Relaxed structures from a DFT study of W(CH2) adsorbed on Si-terminated tetragonal WSi2(112)

They can include metastable forms and reference structures, such as a clean host or a free molecule. Learned potentials proposed many of the starting structures, and made any amorphous part.

A slab (CH2Si60W25), relaxed in rev-vdW-DF2 with the first 48 atoms held:
88
Lattice="12.8777 0 0 -3.2607 9.6582 0 0 0 25" pbc="T T F"
Si 3.079 3.092 6
Si 9.518 3.092 6
Si -0.154 6.311 6
Si 6.285 6.311 6
Si 3.051 9.531 6
Si 9.49 9.531 6
Si 5.51 2.3 6.67
Si 11.949 2.3 6.67
Si 2.276 5.519 6.67
Si 8.715 5.519 6.67
Si -0.957 8.739 6.67
Si 5.482 8.739 6.67
W 1.479 1.485 7.322
W 7.918 1.485 7.322
W 4.685 4.705 7.322
W 11.124 4.705 7.322
W 1.451 7.924 7.322
W 7.89 7.924 7.322
Si 3.887 0.671 7.973
Si 10.326 0.671 7.973
Si 0.654 3.89 7.973
Si 7.093 3.89 7.973
Si 3.86 7.109 7.973
Si 10.299 7.109 7.973
Si 3.085 3.098 8.643
Si 9.524 3.098 8.643
Si -0.148 6.317 8.643
Si 6.29 6.317 8.643
Si 3.057 9.537 8.643
Si 9.496 9.537 8.643
W 5.493 2.283 9.294
W 11.932 2.283 9.294
W 2.26 5.503 9.294
W 8.699 5.503 9.294
W -0.973 8.722 9.294
W 5.465 8.722 9.294
Si 1.462 1.468 9.946
Si 7.901 1.468 9.946
Si 4.668 4.688 9.946
Si 11.107 4.688 9.946
Si 1.435 7.907 9.946
Si 7.874 7.907 9.946
Si 3.893 0.676 10.616
Si 10.332 0.676 10.616
Si 0.66 3.896 10.616
Si 7.099 3.896 10.616
Si 3.866 7.115 10.616
Si 10.304 7.115 10.616
W 3.075 3.09 11.249
W 9.523 3.083 11.265
W -0.147 6.307 11.283
W 6.278 6.309 11.311
W 3.051 9.546 11.283
W 9.484 9.529 11.271
Si 5.502 2.292 11.891
Si 11.942 2.308 11.878
Si 2.268 5.516 11.895
Si 8.719 5.5 11.886
Si -0.965 8.734 11.875
Si 5.467 8.739 11.88
Si 4.662 4.689 12.56
Si 7.877 7.914 12.721
Si 1.461 1.444 12.752
Si 7.893 1.476 12.773
Si 11.099 4.669 12.819
Si 1.438 7.88 12.768
W 3.909 0.679 13.171
W 10.353 0.707 13.18
W 0.704 3.917 13.2
W 7.097 3.908 13.193
W 10.317 7.142 13.179
W 3.882 7.151 13.185
Si 3.122 3.027 13.859
Si 9.495 3.078 13.888
Si -0.161 6.271 13.896
Si 3.033 9.49 13.892
Si 9.489 9.479 13.886
Si 6.227 6.285 14.02
Si -0.704 2.205 14.376
Si 2.473 5.413 14.442
Si 8.735 5.596 14.372
Si -0.758 8.667 14.375
Si 5.59 8.765 14.365
Si 5.63 2.197 14.541
W 4.74 4.549 15.057
C 5.324 2.897 16.279
H 4.529 2.354 16.817
H 6.234 3.009 16.89

A slab (CH2Si60W25), relaxed in rev-vdW-DF2 with the first 48 atoms held:
88
Lattice="12.8777 0 0 -3.2607 9.6582 0 0 0 25" pbc="T T F"
Si 3.079 3.092 6
Si 9.518 3.092 6
Si -0.154 6.311 6
Si 6.285 6.311 6
Si 3.051 9.531 6
Si 9.49 9.531 6
Si 5.51 2.3 6.67
Si 11.949 2.3 6.67
Si 2.276 5.519 6.67
Si 8.715 5.519 6.67
Si -0.957 8.739 6.67
Si 5.482 8.739 6.67
W 1.479 1.485 7.322
W 7.918 1.485 7.322
W 4.685 4.705 7.322
W 11.124 4.705 7.322
W 1.451 7.924 7.322
W 7.89 7.924 7.322
Si 3.887 0.671 7.973
Si 10.326 0.671 7.973
Si 0.654 3.89 7.973
Si 7.093 3.89 7.973
Si 3.86 7.109 7.973
Si 10.299 7.109 7.973
Si 3.085 3.098 8.643
Si 9.524 3.098 8.643
Si -0.148 6.317 8.643
Si 6.29 6.317 8.643
Si 3.057 9.537 8.643
Si 9.496 9.537 8.643
W 5.493 2.283 9.294
W 11.932 2.283 9.294
W 2.26 5.503 9.294
W 8.699 5.503 9.294
W -0.973 8.722 9.294
W 5.465 8.722 9.294
Si 1.462 1.468 9.946
Si 7.901 1.468 9.946
Si 4.668 4.688 9.946
Si 11.107 4.688 9.946
Si 1.435 7.907 9.946
Si 7.874 7.907 9.946
Si 3.893 0.676 10.616
Si 10.332 0.676 10.616
Si 0.66 3.896 10.616
Si 7.099 3.896 10.616
Si 3.866 7.115 10.616
Si 10.304 7.115 10.616
W 9.484 9.524 11.244
W 3.076 3.089 11.31
W 9.524 3.095 11.291
W -0.16 6.328 11.283
W 6.277 6.306 11.27
W 3.061 9.522 11.268
Si 5.504 2.279 11.879
Si 11.941 2.295 11.89
Si 2.251 5.522 11.878
Si 8.711 5.513 11.874
Si -0.959 8.731 11.891
Si 5.475 8.735 11.875
Si 1.458 1.467 12.563
Si 4.673 4.684 12.713
Si 7.856 7.888 12.74
Si 7.896 1.459 12.805
Si 11.118 4.684 12.79
Si 1.429 7.913 12.802
W 3.922 0.695 13.178
W 10.363 0.684 13.179
W 0.676 3.921 13.18
W 7.112 3.924 13.183
W 3.892 7.136 13.182
W 10.312 7.141 13.177
Si 9.518 3.082 13.898
Si -0.147 6.307 13.902
Si 6.27 6.286 13.884
Si 3.045 9.523 13.889
Si 9.452 9.481 13.894
Si 3.015 3.007 14.094
Si 2.466 5.448 14.345
Si 12.063 2.238 14.418
Si 5.53 2.38 14.361
Si 8.757 5.596 14.377
Si 5.616 8.722 14.381
Si -1.004 8.831 14.419
W 1.406 1.398 15.21
C 1.233 1.214 17.088
H 2.038 2.035 17.113
H 0.929 0.901 18.087
